Relaxed point defects in Er3Pt4 (R-3)

Each is one defect in a periodic cell, named by the atoms that it adds and removes. Nearby atoms may have rearranged, and its site needn't be the most stable one. Unless it was free, the lattice is the bulk crystal's, which may come from another functional.

One interstitial C atom (CEr6Pt8), relaxed in r2SCAN with the lattice free:
15
Lattice="-0.072 0.0223 5.6036 6.2988 -3.7799 9.2421 6.6638 3.9913 -9.4069" pbc="T T T"
Er 4.99 1.869 -2.408
Er 10.485 0.735 -1.362
Pt 12.821 0.218 0.079
Pt 4.46 1.401 0.29
Er 7.406 1.432 0.518
Er 2.494 -0.407 1.156
Pt 10.182 0.723 1.477
Pt 5.417 -0.644 2.192
Pt 12.843 0.24 2.789
Pt 7.699 0.933 3.321
Pt 3.177 -0.631 3.856
C 1.26 -0.204 4.459
Er 5.697 -1.261 5.054
Pt 8.641 -1.161 5.261
Er 8.081 -1.627 7.965
